Relaxed structures from a DFT study of the etch step (*O)3GeF + HF(g) + H2O(g) → (*O)2GeF2 + *OH + H2O(g) (HF breaking the Ge-O back bond, with H2O as the proton's relay; Ge in place of the reacting Si atom) on α-cristobalite SiO2(101) with 4.9 single silanols per nm²

They can include metastable forms, forms that only their symmetry keeps from distorting, and reference structures, such as a clean host or a free molecule. Many lattices were held, and may come from another functional. Learned potentials proposed many of the starting structures, and made any amorphous part.

A slab (1 F, 1 Ge, 15 H, 63 O and 31 Si atoms), relaxed in r2SCAN+rVV10 with the first 40 atoms held:
111
Lattice="12.8567 0 0 -2.0524 12.6918 0 0 0 25" pbc="T T F"
H 7.08 2.814 6
H 3.353 5.987 6
H -0.375 9.16 6
H 8.755 12.333 6
H 1.73 0.184 6.474
H 10.859 3.357 6.474
H 7.132 6.53 6.474
H 3.405 9.703 6.474
O 5.86 1.102 7.332
O 2.133 4.275 7.332
O 11.262 7.448 7.332
O 7.535 10.621 7.332
Si 6.589 2.542 7.355
Si 2.862 5.715 7.355
Si -0.866 8.888 7.355
Si 8.264 12.061 7.355
Si 2.254 0.295 7.843
O 9.267 0.518 7.774
Si 11.383 3.467 7.843
O 5.539 3.691 7.774
Si 7.656 6.64 7.843
O 1.812 6.864 7.774
Si 3.929 9.813 7.843
O 10.941 10.037 7.774
O 0 2.816 7.898
O 9.129 5.989 7.898
O 5.402 9.162 7.898
O 1.675 12.335 7.898
Si 5.232 0.017 8.345
O 2.383 1.84 8.29
Si 1.505 3.19 8.345
O 11.512 5.013 8.29
Si 10.634 6.363 8.345
O 7.785 8.186 8.29
Si 6.907 9.536 8.345
O 4.058 11.358 8.29
O 7.806 2.577 8.414
O 4.078 5.75 8.414
O 0.351 8.923 8.414
O 9.481 12.096 8.414
Si 9.107 1.72 8.852
O 10.409 2.675 8.865
Si 5.378 4.892 8.854
O 6.68 5.849 8.864
Si 1.649 8.065 8.853
O 2.954 9.02 8.868
Si 10.778 11.238 8.851
O -0.772 12.19 8.866
O 5.255 0.628 9.841
O 1.544 3.857 9.812
O 10.667 7.025 9.814
O 6.912 10.159 9.834
O 5.195 4.3 10.347
O 10.554 10.67 10.346
O 8.928 1.151 10.358
O 1.438 7.498 10.35
O 0.143 2.164 11.215
O 9.147 5.411 11.204
Si 9.976 6.802 11.249
Si 4.539 0.422 11.269
Si 0.878 3.606 11.253
O 5.506 8.476 11.291
Si 6.255 9.909 11.286
O 1.715 11.689 11.273
O 3.503 1.634 11.538
O -0.171 4.788 11.579
O 8.985 8.03 11.579
O 5.186 11.093 11.588
Si 9.467 1.431 11.863
Si 5.677 4.495 11.884
Si 1.924 7.679 11.885
Si 11.059 10.868 11.871
O 10.925 0.791 12.103
O 7.16 3.898 12.118
O 3.393 7.054 12.085
O -0.34 10.203 12.053
O 9.598 3.009 12.176
O -1.625 12.431 12.247
Si 8.694 4.34 12.339
O 5.771 6.055 12.277
O 2.039 9.242 12.297
Si 12.477 1.133 12.359
O 2.035 3.656 12.386
O 11.133 6.779 12.381
Si 4.931 7.43 12.399
O 7.419 9.988 12.407
Si 1.189 10.611 12.367
O 5.639 0.527 12.462
Si 3.328 2.739 12.718
Si -0.409 5.905 12.733
O 4.636 3.682 12.822
O 0.869 6.893 12.831
Si 8.742 9.119 12.757
O 10.006 10.127 12.85
Ge 5.048 12.342 12.782
O 8.442 0.728 12.903
O -0.147 1.822 13.817
O 8.919 5.013 13.806
O 1.365 11.319 13.827
O 5.036 8.063 13.883
O 2.954 1.995 14.119
H 9.825 4.968 14.148
O -0.773 5.173 14.142
H 0.763 1.784 14.15
H 5.912 8.261 14.237
O 8.422 8.372 14.162
H 3.387 1.152 14.303
H -0.391 4.302 14.304
H 8.716 7.459 14.266
F 4.853 11.63 14.326
H 1.84 10.825 14.501

A slab (2 F, 1 Ge, 18 H, 64 O and 31 Si atoms), relaxed in r2SCAN+rVV10 with the first 40 atoms held:
116
Lattice="12.8567 0 0 -2.0524 12.6918 0 0 0 25" pbc="T T F"
H 7.08 2.814 6
H 3.353 5.987 6
H -0.375 9.16 6
H 8.755 12.333 6
H 1.73 0.184 6.474
H 10.859 3.357 6.474
H 7.132 6.53 6.474
H 3.405 9.703 6.474
O 5.86 1.102 7.332
O 2.133 4.275 7.332
O 11.262 7.448 7.332
O 7.535 10.621 7.332
Si 6.589 2.542 7.355
Si 2.862 5.715 7.355
Si -0.866 8.888 7.355
Si 8.264 12.061 7.355
Si 2.254 0.295 7.843
O 9.267 0.518 7.774
Si 11.383 3.467 7.843
O 5.539 3.691 7.774
Si 7.656 6.64 7.843
O 1.812 6.864 7.774
Si 3.929 9.813 7.843
O 10.941 10.037 7.774
O 0 2.816 7.898
O 9.129 5.989 7.898
O 5.402 9.162 7.898
O 1.675 12.335 7.898
Si 5.232 0.017 8.345
O 2.383 1.84 8.29
Si 1.505 3.19 8.345
O 11.512 5.013 8.29
Si 10.634 6.363 8.345
O 7.785 8.186 8.29
Si 6.907 9.536 8.345
O 4.058 11.358 8.29
O 7.806 2.577 8.414
O 4.078 5.75 8.414
O 0.351 8.923 8.414
O 9.481 12.096 8.414
Si 9.108 1.72 8.851
O 10.411 2.676 8.866
Si 5.377 4.894 8.85
O 6.682 5.846 8.868
Si 1.65 8.062 8.855
O 2.948 9.026 8.866
Si 10.773 11.236 8.851
O -0.771 12.186 8.867
O 1.554 3.912 9.777
O 10.681 7.011 9.818
O 6.918 10.177 9.82
O 5.233 0.565 9.896
O 5.188 4.297 10.345
O 1.465 7.458 10.341
O 10.517 10.674 10.34
O 8.919 1.161 10.352
O 0.391 2.088 11.196
Si 0.958 3.6 11.23
O 9.257 5.324 11.228
Si 4.582 0.32 11.346
Si 10.035 6.747 11.267
O 5.459 8.555 11.28
Si 6.258 9.973 11.278
O 1.741 11.619 11.417
O -0.17 4.677 11.624
O 9.014 7.944 11.61
O 5.29 11.224 11.604
Si 9.571 1.328 11.826
O 3.641 1.567 11.778
Si 5.758 4.512 11.848
O 11.091 0.793 11.854
Si 1.982 7.604 11.871
O -0.339 10.052 11.908
Si 11.082 10.786 11.852
O 7.221 3.858 12.02
O 3.468 6.999 12.049
O 5.876 6.077 12.216
Si 12.611 1.064 12.285
O 9.623 2.891 12.265
O 2.175 3.741 12.28
Si 8.759 4.249 12.339
O 2.066 9.159 12.3
O -1.539 12.336 12.28
O 11.208 6.727 12.38
Si 4.998 7.433 12.359
O 7.454 9.936 12.372
Si 1.133 10.474 12.419
O 5.712 0.308 12.602
Si 3.415 2.847 12.764
Si -0.353 5.837 12.757
O 0.965 6.767 12.812
Si 8.76 9.066 12.758
O 10.046 10.046 12.847
O 8.763 0.446 12.884
O 4.761 3.718 12.859
Ge 5.288 12.168 13.129
H 5.193 0.433 13.552
O -0.004 1.715 13.77
O 9.009 4.866 13.828
O 5.28 7.963 13.867
O 1 10.981 13.935
H 12.43 2.564 13.964
H 8.688 5.759 14.012
H 5.073 8.895 14.047
F 5.111 10.686 14.084
O -0.597 5.099 14.187
O 8.504 8.305 14.173
O 3.018 2.328 14.273
H 2.071 2.13 14.37
H 7.574 8.268 14.437
H 1.632 11.563 14.381
H 11.341 5.102 14.484
F 7.081 0.332 14.687
O 4.593 0.383 14.8
H 3.991 1.172 14.863
H 5.41 0.502 15.318

A slab (2 F, 1 Ge, 18 H, 64 O and 31 Si atoms), relaxed in r2SCAN+rVV10 with the first 40 atoms held:
116
Lattice="12.8567 0 0 -2.0524 12.6918 0 0 0 25" pbc="T T F"
H 7.08 2.814 6
H 3.353 5.987 6
H -0.375 9.16 6
H 8.755 12.333 6
H 1.73 0.184 6.474
H 10.859 3.357 6.474
H 7.132 6.53 6.474
H 3.405 9.703 6.474
O 5.86 1.102 7.332
O 2.133 4.275 7.332
O 11.262 7.448 7.332
O 7.535 10.621 7.332
Si 6.589 2.542 7.355
Si 2.862 5.715 7.355
Si -0.866 8.888 7.355
Si 8.264 12.061 7.355
Si 2.254 0.295 7.843
O 9.267 0.518 7.774
Si 11.383 3.467 7.843
O 5.539 3.691 7.774
Si 7.656 6.64 7.843
O 1.812 6.864 7.774
Si 3.929 9.813 7.843
O 10.941 10.037 7.774
O 0 2.816 7.898
O 9.129 5.989 7.898
O 5.402 9.162 7.898
O 1.675 12.335 7.898
Si 5.232 0.017 8.345
O 2.383 1.84 8.29
Si 1.505 3.19 8.345
O 11.512 5.013 8.29
Si 10.634 6.363 8.345
O 7.785 8.186 8.29
Si 6.907 9.536 8.345
O 4.058 11.358 8.29
O 7.806 2.577 8.414
O 4.078 5.75 8.414
O 0.351 8.923 8.414
O 9.481 12.096 8.414
Si 1.647 8.064 8.846
Si 9.106 1.716 8.863
O 10.41 2.673 8.867
Si 5.377 4.892 8.856
O 6.682 5.846 8.867
O 2.955 9.016 8.87
Si 10.78 11.237 8.851
O -0.772 12.193 8.867
O 1.54 3.897 9.782
O 10.707 7.016 9.819
O 6.844 10.204 9.812
O 5.262 0.614 9.86
O 1.42 7.46 10.325
O 10.58 10.656 10.344
O 8.946 1.156 10.38
O 5.198 4.316 10.36
O 0.41 2.011 11.183
Si 1.011 3.51 11.242
O 9.429 5.215 11.191
Si 10.18 6.644 11.292
O 5.819 8.283 11.275
Si 6.482 9.753 11.312
Si 4.744 0.326 11.365
O 2.048 11.537 11.407
O -0.114 4.553 11.722
O 3.612 1.422 11.802
O 3.57 6.941 11.771
Si 2.067 7.538 11.802
O 9.124 7.737 11.801
O -0.122 10.109 11.786
Si -1.598 10.748 11.815
O 11.095 0.708 11.885
Si 9.604 1.328 11.853
O 7.303 3.809 11.917
Si 5.804 4.402 11.862
O 5.451 10.783 12.05
O 2.262 3.652 12.244
O 7.835 9.907 12.162
Si 12.632 1 12.284
O 9.715 2.874 12.308
Si 8.818 4.214 12.31
Si 5.047 7.3 12.319
O 2.192 9.061 12.327
O -1.488 12.293 12.296
O 5.973 0.473 12.427
O 5.892 5.926 12.401
O 11.392 6.672 12.356
Si 1.345 10.451 12.387
Si 3.46 2.716 12.767
O 4.849 3.529 12.839
Si -0.204 5.767 12.797
O 1.151 6.646 12.795
Si 9.006 9.001 12.795
O 10.348 9.894 12.84
O 8.718 0.595 12.991
H 5.625 0.547 13.345
Ge 5.962 11.773 13.38
O -0.003 1.671 13.763
O 8.971 4.875 13.79
O 5.022 7.971 13.797
H 12.409 2.508 13.949
O 1.217 10.943 13.906
H 8.52 5.708 13.973
H 4.306 8.586 13.985
O 3.021 2.301 14.293
O -0.453 5.133 14.273
O 8.62 8.408 14.252
H 1.743 11.677 14.284
H 2.071 2.115 14.378
F 7.124 11.011 14.42
H 11.503 5.214 14.606
F 4.742 11.823 14.583
O 4.63 0.388 14.842
H 8.124 9.002 14.826
H 4.012 1.144 14.955
H 5.207 0.309 15.606

A slab (2 F, 1 Ge, 18 H, 64 O and 31 Si atoms), relaxed in r2SCAN+rVV10 with the first 40 atoms held:
116
Lattice="12.8567 0 0 -2.0524 12.6918 0 0 0 25" pbc="T T F"
H 7.08 2.814 6
H 3.353 5.987 6
H -0.375 9.16 6
H 8.755 12.333 6
H 1.73 0.184 6.474
H 10.859 3.357 6.474
H 7.132 6.53 6.474
H 3.405 9.703 6.474
O 5.86 1.102 7.332
O 2.133 4.275 7.332
O 11.262 7.448 7.332
O 7.535 10.621 7.332
Si 6.589 2.542 7.355
Si 2.862 5.715 7.355
Si -0.866 8.888 7.355
Si 8.264 12.061 7.355
Si 2.254 0.295 7.843
O 9.267 0.518 7.774
Si 11.383 3.467 7.843
O 5.539 3.691 7.774
Si 7.656 6.64 7.843
O 1.812 6.864 7.774
Si 3.929 9.813 7.843
O 10.941 10.037 7.774
O 0 2.816 7.898
O 9.129 5.989 7.898
O 5.402 9.162 7.898
O 1.675 12.335 7.898
Si 5.232 0.017 8.345
O 2.383 1.84 8.29
Si 1.505 3.19 8.345
O 11.512 5.013 8.29
Si 10.634 6.363 8.345
O 7.785 8.186 8.29
Si 6.907 9.536 8.345
O 4.058 11.358 8.29
O 7.806 2.577 8.414
O 4.078 5.75 8.414
O 0.351 8.923 8.414
O 9.481 12.096 8.414
Si 10.777 11.234 8.847
Si 9.106 1.723 8.85
O 10.413 2.671 8.869
Si 5.373 4.891 8.851
O 6.68 5.842 8.865
Si 1.652 8.066 8.85
O 2.953 9.025 8.865
O -0.775 12.19 8.868
O 5.277 0.634 9.838
O 1.518 3.851 9.817
O 10.703 7.008 9.821
O 6.928 10.164 9.833
O 5.136 4.293 10.332
O 1.469 7.496 10.346
O 10.546 10.631 10.327
O 8.925 1.176 10.371
O 9.196 5.368 11.174
Si 4.585 0.419 11.276
O 0.216 2.165 11.31
Si 0.919 3.628 11.296
Si 10.033 6.753 11.263
O 5.582 8.442 11.29
Si 6.314 9.881 11.297
O 1.764 11.688 11.276
O 3.546 1.619 11.565
O 9.027 7.976 11.583
O 5.239 11.056 11.629
O -0.137 4.784 11.666
Si 5.695 4.454 11.844
Si 11.096 10.805 11.837
Si 9.492 1.438 11.864
O 7.177 3.817 11.936
Si 1.982 7.685 11.871
O -0.292 10.153 11.976
O 10.951 0.783 12.073
O 3.452 7.052 12.057
O -1.598 12.375 12.189
Si 12.513 1.069 12.349
O 9.603 2.998 12.267
Si 8.667 4.329 12.299
O 5.824 6.007 12.254
O 2.108 9.251 12.274
Si 1.221 10.594 12.337
O 2.122 3.685 12.373
O 11.163 6.721 12.416
Si 4.994 7.39 12.388
O 7.494 9.964 12.4
O 5.705 0.516 12.455
Si 3.374 2.736 12.735
O 4.708 3.643 12.839
Si -0.335 5.922 12.822
O 0.924 6.938 12.824
Si 8.798 9.065 12.759
O 10.073 10.066 12.849
Ge 5.094 12.315 12.804
O 8.512 0.694 12.937
O 8.732 5.091 13.726
O 1.345 11.323 13.792
O -0.203 1.602 13.889
O 5.117 8.009 13.876
O 2.964 1.997 14.129
H 0.69 1.793 14.219
H 8.72 7.382 14.222
H 5.999 8.149 14.242
O 8.471 8.315 14.159
H 3.376 1.144 14.311
O -0.41 5.31 14.301
F 4.932 11.663 14.374
H 9.222 4.661 14.456
H 11.689 4.809 14.64
H 1.431 10.763 14.568
H 9.647 1.147 14.747
H 11.193 1.401 14.855
O 10.332 1.548 15.305
H 10.271 2.907 15.399
F 10.31 3.935 15.452

A slab (2 F, 1 Ge, 18 H, 64 O and 31 Si atoms), relaxed in r2SCAN+rVV10 with the first 40 atoms held:
116
Lattice="12.8567 0 0 -2.0524 12.6918 0 0 0 25" pbc="T T F"
H 7.08 2.814 6
H 3.353 5.987 6
H -0.375 9.16 6
H 8.755 12.333 6
H 1.73 0.184 6.474
H 10.859 3.357 6.474
H 7.132 6.53 6.474
H 3.405 9.703 6.474
O 5.86 1.102 7.332
O 2.133 4.275 7.332
O 11.262 7.448 7.332
O 7.535 10.621 7.332
Si 6.589 2.542 7.355
Si 2.862 5.715 7.355
Si -0.866 8.888 7.355
Si 8.264 12.061 7.355
Si 2.254 0.295 7.843
O 9.267 0.518 7.774
Si 11.383 3.467 7.843
O 5.539 3.691 7.774
Si 7.656 6.64 7.843
O 1.812 6.864 7.774
Si 3.929 9.813 7.843
O 10.941 10.037 7.774
O 0 2.816 7.898
O 9.129 5.989 7.898
O 5.402 9.162 7.898
O 1.675 12.335 7.898
Si 5.232 0.017 8.345
O 2.383 1.84 8.29
Si 1.505 3.19 8.345
O 11.512 5.013 8.29
Si 10.634 6.363 8.345
O 7.785 8.186 8.29
Si 6.907 9.536 8.345
O 4.058 11.358 8.29
O 7.806 2.577 8.414
O 4.078 5.75 8.414
O 0.351 8.923 8.414
O 9.481 12.096 8.414
Si 9.105 1.72 8.849
Si 5.377 4.893 8.847
O 10.409 2.673 8.867
O 6.681 5.847 8.865
Si 1.651 8.064 8.854
O 2.954 9.022 8.867
Si 10.778 11.238 8.852
O -0.772 12.19 8.867
O 5.235 0.634 9.84
O 1.561 3.843 9.818
O 10.683 7.014 9.819
O 6.911 10.176 9.83
O 5.179 4.293 10.331
O 1.462 7.479 10.349
O 10.556 10.669 10.347
O 8.909 1.145 10.35
Si 4.557 0.423 11.288
O 0.17 2.166 11.257
Si 0.922 3.599 11.273
O 9.252 5.371 11.265
Si 10.041 6.78 11.274
O 5.582 8.436 11.265
Si 6.295 9.884 11.293
O 1.763 11.679 11.315
O 3.51 1.616 11.597
O -0.119 4.788 11.597
O 9.027 7.989 11.605
O 5.191 11.02 11.662
Si 9.504 1.386 11.84
Si 5.738 4.467 11.84
Si 1.989 7.653 11.873
Si 11.096 10.842 11.864
O 10.962 0.722 11.993
O 7.211 3.818 11.978
O 3.467 7.032 12.045
O -0.303 10.165 12.001
O 9.645 2.952 12.205
O 5.863 6.021 12.245
Si 12.494 1.09 12.348
Si 8.721 4.279 12.334
O 2.085 9.215 12.28
O -1.588 12.401 12.263
O 5.705 0.553 12.43
O 2.081 3.636 12.403
O 11.211 6.786 12.391
Si 5.007 7.388 12.372
O 7.475 9.973 12.393
Si 1.218 10.574 12.368
Si 3.397 2.761 12.748
O 4.715 3.682 12.812
Si -0.335 5.904 12.757
O 0.963 6.861 12.844
Si 8.786 9.097 12.765
Ge 5.077 12.334 12.78
O 8.513 0.661 12.899
O 10.061 10.091 12.856
O -0.111 1.669 13.847
O 8.876 4.954 13.806
O 1.368 11.259 13.833
O 5.121 8.019 13.856
H -0.343 2.586 14.044
O 3.283 2.102 14.235
O -0.593 5.149 14.175
H 6.001 8.153 14.228
O 8.444 8.363 14.174
H 8.77 7.464 14.297
H 2.483 1.601 14.434
F 4.834 11.777 14.393
H 8.335 4.498 14.486
H 11.342 5.144 14.462
H 1.469 10.684 14.596
H 4.877 1.736 15.072
H 6.07 0.757 15.306
F 7.227 3.564 15.339
H 6.636 2.764 15.378
O 5.737 1.636 15.527

A slab (2 F, 1 Ge, 18 H, 64 O and 31 Si atoms), relaxed in r2SCAN+rVV10 with the first 40 atoms held:
116
Lattice="12.8567 0 0 -2.0524 12.6918 0 0 0 25" pbc="T T F"
H 7.08 2.814 6
H 3.353 5.987 6
H -0.375 9.16 6
H 8.755 12.333 6
H 1.73 0.184 6.474
H 10.859 3.357 6.474
H 7.132 6.53 6.474
H 3.405 9.703 6.474
O 5.86 1.102 7.332
O 2.133 4.275 7.332
O 11.262 7.448 7.332
O 7.535 10.621 7.332
Si 6.589 2.542 7.355
Si 2.862 5.715 7.355
Si -0.866 8.888 7.355
Si 8.264 12.061 7.355
Si 2.254 0.295 7.843
O 9.267 0.518 7.774
Si 11.383 3.467 7.843
O 5.539 3.691 7.774
Si 7.656 6.64 7.843
O 1.812 6.864 7.774
Si 3.929 9.813 7.843
O 10.941 10.037 7.774
O 0 2.816 7.898
O 9.129 5.989 7.898
O 5.402 9.162 7.898
O 1.675 12.335 7.898
Si 5.232 0.017 8.345
O 2.383 1.84 8.29
Si 1.505 3.19 8.345
O 11.512 5.013 8.29
Si 10.634 6.363 8.345
O 7.785 8.186 8.29
Si 6.907 9.536 8.345
O 4.058 11.358 8.29
O 7.806 2.577 8.414
O 4.078 5.75 8.414
O 0.351 8.923 8.414
O 9.481 12.096 8.414
Si 1.653 8.067 8.849
Si 10.777 11.235 8.848
Si 9.106 1.722 8.851
O 10.412 2.67 8.868
Si 5.374 4.891 8.851
O 6.679 5.844 8.865
O 2.954 9.025 8.866
O -0.774 12.19 8.867
O 5.267 0.64 9.836
O 1.52 3.845 9.821
O 10.69 7.008 9.82
O 6.926 10.169 9.831
O 5.148 4.292 10.333
O 1.472 7.499 10.347
O 10.551 10.638 10.331
O 8.921 1.164 10.365
O 9.189 5.387 11.215
Si 4.561 0.436 11.268
O 0.177 2.188 11.32
Si 0.902 3.638 11.293
Si 10.019 6.774 11.265
O 5.578 8.449 11.283
Si 6.302 9.893 11.292
O 1.73 11.711 11.266
O 3.528 1.643 11.551
O -0.131 4.823 11.641
O 9.023 8.006 11.576
O 5.212 11.057 11.611
Si 5.702 4.459 11.847
Si 11.086 10.827 11.845
Si 9.476 1.431 11.863
Si 1.991 7.708 11.867
O 7.178 3.819 11.966
O -0.305 10.168 12.001
O 10.933 0.772 12.079
O 3.454 7.069 12.072
O 9.594 2.989 12.248
O 5.824 6.015 12.248
O -1.603 12.398 12.189
Si 8.675 4.329 12.333
O 2.107 9.275 12.261
Si 1.211 10.614 12.337
Si 12.488 1.083 12.362
O 2.093 3.695 12.389
O 11.168 6.766 12.402
Si 5.003 7.399 12.389
O 7.474 9.98 12.403
O 5.675 0.525 12.452
Si 3.362 2.752 12.728
O 4.69 3.665 12.833
Si -0.34 5.962 12.787
O 0.935 6.961 12.832
Si 8.784 9.088 12.758
Ge 5.062 12.315 12.788
O 8.488 0.677 12.92
O 10.054 10.095 12.852
O 8.79 5.086 13.75
O 1.358 11.338 13.792
O -0.224 1.62 13.899
O 5.135 8.016 13.877
O 2.961 2.016 14.127
H 0.676 1.757 14.231
H 8.758 7.412 14.242
H 6.02 8.151 14.237
O 8.459 8.329 14.153
H 3.408 1.186 14.332
O -0.563 5.313 14.251
F 4.888 11.646 14.351
H 8.886 4.539 14.565
H 1.51 10.781 14.56
H 9.674 0.887 14.714
H 0.2 5.227 14.827
H 11.087 1.519 14.895
O 10.211 1.42 15.317
H 9.531 2.673 15.62
F 9.028 3.506 15.812

A slab (2 F, 1 Ge, 18 H, 64 O and 31 Si atoms), relaxed in r2SCAN+rVV10 with the first 40 atoms held:
116
Lattice="12.8567 0 0 -2.0524 12.6918 0 0 0 25" pbc="T T F"
H 7.08 2.814 6
H 3.353 5.987 6
H -0.375 9.16 6
H 8.755 12.333 6
H 1.73 0.184 6.474
H 10.859 3.357 6.474
H 7.132 6.53 6.474
H 3.405 9.703 6.474
O 5.86 1.102 7.332
O 2.133 4.275 7.332
O 11.262 7.448 7.332
O 7.535 10.621 7.332
Si 6.589 2.542 7.355
Si 2.862 5.715 7.355
Si -0.866 8.888 7.355
Si 8.264 12.061 7.355
Si 2.254 0.295 7.843
O 9.267 0.518 7.774
Si 11.383 3.467 7.843
O 5.539 3.691 7.774
Si 7.656 6.64 7.843
O 1.812 6.864 7.774
Si 3.929 9.813 7.843
O 10.941 10.037 7.774
O 0 2.816 7.898
O 9.129 5.989 7.898
O 5.402 9.162 7.898
O 1.675 12.335 7.898
Si 5.232 0.017 8.345
O 2.383 1.84 8.29
Si 1.505 3.19 8.345
O 11.512 5.013 8.29
Si 10.634 6.363 8.345
O 7.785 8.186 8.29
Si 6.907 9.536 8.345
O 4.058 11.358 8.29
O 7.806 2.577 8.414
O 4.078 5.75 8.414
O 0.351 8.923 8.414
O 9.481 12.096 8.414
Si 9.107 1.72 8.854
O 10.41 2.675 8.867
Si 5.378 4.895 8.852
O 6.683 5.847 8.867
Si 1.65 8.065 8.854
O 2.953 9.02 8.866
Si 10.776 11.237 8.851
O -0.773 12.19 8.868
O 1.552 3.874 9.8
O 10.672 7.009 9.82
O 6.935 10.169 9.824
O 5.236 0.605 9.859
O 1.449 7.484 10.349
O 10.532 10.671 10.343
O 8.922 1.167 10.363
O 5.187 4.331 10.358
O 0.197 2.156 11.219
Si 0.899 3.615 11.241
O 9.195 5.374 11.246
Si 4.56 0.38 11.308
Si 10.002 6.781 11.262
O 5.464 8.528 11.259
Si 6.244 9.957 11.264
O 1.719 11.661 11.337
O 5.227 11.174 11.545
O 3.55 1.62 11.604
O -0.167 4.775 11.579
O 8.995 7.999 11.58
Si 9.488 1.368 11.869
Si 5.703 4.523 11.881
Si 1.946 7.664 11.881
Si 11.062 10.827 11.864
O 10.978 0.778 12.025
O -0.35 10.126 11.993
O 7.174 3.896 12.085
O 3.424 7.045 12.078
Si 12.524 1.098 12.329
O 9.576 2.938 12.267
O 2.075 3.679 12.349
O 5.807 6.084 12.298
O 2.053 9.223 12.296
O -1.598 12.388 12.26
Si 8.714 4.298 12.364
O 11.162 6.766 12.389
Si 4.957 7.459 12.371
O 7.408 9.955 12.392
Si 1.151 10.565 12.4
O 5.644 0.441 12.518
Si 3.368 2.786 12.714
Si -0.379 5.892 12.744
Si 8.735 9.099 12.747
O 4.68 3.709 12.844
O 0.916 6.851 12.833
O 10.009 10.09 12.849
O 8.565 0.552 12.907
Ge 5.069 12.293 12.907
O -0.002 1.717 13.811
O 9.005 4.915 13.848
O 5.231 8.07 13.859
O 1.1 11.143 13.903
H -0.332 2.604 14.01
H 8.717 5.821 14.025
H 4.948 8.981 14.023
F 4.867 11.068 14.132
O 3.05 2.116 14.187
O -0.625 5.114 14.155
O 8.484 8.308 14.151
H 2.109 1.883 14.28
H 1.821 11.625 14.329
H 11.302 5.084 14.42
H 7.555 8.29 14.419
F 6.878 0.796 14.76
H 3.993 1.086 15.007
H 5.942 0.652 15.084
O 4.585 0.393 15.421
H 4.4 0.379 16.365

A slab (2 F, 1 Ge, 16 H, 63 O and 31 Si atoms), relaxed in r2SCAN+rVV10 with the first 40 atoms held:
113
Lattice="12.8567 0 0 -2.0524 12.6918 0 0 0 25" pbc="T T F"
H 7.08 2.814 6
H 3.353 5.987 6
H -0.375 9.16 6
H 8.755 12.333 6
H 1.73 0.184 6.474
H 10.859 3.357 6.474
H 7.132 6.53 6.474
H 3.405 9.703 6.474
O 5.86 1.102 7.332
O 2.133 4.275 7.332
O 11.262 7.448 7.332
O 7.535 10.621 7.332
Si 6.589 2.542 7.355
Si 2.862 5.715 7.355
Si -0.866 8.888 7.355
Si 8.264 12.061 7.355
Si 2.254 0.295 7.843
O 9.267 0.518 7.774
Si 11.383 3.467 7.843
O 5.539 3.691 7.774
Si 7.656 6.64 7.843
O 1.812 6.864 7.774
Si 3.929 9.813 7.843
O 10.941 10.037 7.774
O 0 2.816 7.898
O 9.129 5.989 7.898
O 5.402 9.162 7.898
O 1.675 12.335 7.898
Si 5.232 0.017 8.345
O 2.383 1.84 8.29
Si 1.505 3.19 8.345
O 11.512 5.013 8.29
Si 10.634 6.363 8.345
O 7.785 8.186 8.29
Si 6.907 9.536 8.345
O 4.058 11.358 8.29
O 7.806 2.577 8.414
O 4.078 5.75 8.414
O 0.351 8.923 8.414
O 9.481 12.096 8.414
Si 5.381 4.894 8.848
Si 9.102 1.718 8.853
O 10.409 2.667 8.87
O 6.678 5.854 8.861
Si 1.649 8.065 8.859
O 2.953 9.022 8.863
Si 10.777 11.238 8.852
O -0.772 12.188 8.865
O 5.301 0.612 9.846
O 1.549 3.84 9.824
O 10.657 7.042 9.807
O 6.933 10.153 9.83
O 8.865 1.115 10.349
O 5.218 4.29 10.333
O 10.53 10.69 10.348
O 1.452 7.51 10.362
H 5.464 12.002 10.697
O 0.102 2.174 11.213
O 9.139 5.446 11.203
Si 9.969 6.834 11.247
Si 4.559 0.452 11.273
Si 0.877 3.594 11.267
Si 6.262 10.031 11.294
O 1.716 11.735 11.291
O 5.387 8.686 11.425
O 5.317 11.377 11.424
O 3.547 1.704 11.485
O -0.143 4.802 11.594
O 8.983 8.066 11.584
Si 9.43 1.425 11.853
Si 5.695 4.582 11.855
Si 1.92 7.72 11.905
Si 11.058 10.881 11.867
O 10.889 0.765 12.019
O -0.339 10.222 12.002
O 9.583 3.014 12.082
O 5.792 6.166 12.129
O 3.386 7.09 12.127
O 7.158 3.962 12.15
Si 12.424 1.129 12.333
Si 8.712 4.356 12.33
O 2.027 9.284 12.294
O -1.636 12.448 12.261
O 2.011 3.579 12.427
O 11.135 6.799 12.367
Si 4.916 7.497 12.439
O 7.434 10.066 12.397
Si 1.176 10.649 12.381
O 5.621 0.587 12.475
Si 3.392 2.778 12.697
Si -0.406 5.932 12.731
O 4.629 3.811 12.803
O 0.862 6.926 12.84
Si 8.732 9.165 12.756
O 10.018 10.144 12.859
O 8.471 0.767 12.961
Ge 6.965 0.061 13.416
O -0.283 1.822 13.803
O 8.988 4.976 13.806
O 1.321 11.257 13.874
O 5.063 7.945 13.978
F 4.987 11.139 13.971
H 1.095 12.182 14.02
O 3.217 1.973 14.11
H 9.908 4.96 14.114
O -0.792 5.203 14.138
O 8.373 8.432 14.157
H 0.534 1.649 14.283
H -0.386 4.348 14.322
H 8.738 7.557 14.328
H 5.909 8.285 14.291
H 4.001 1.926 14.67
F 6.586 0.87 14.89
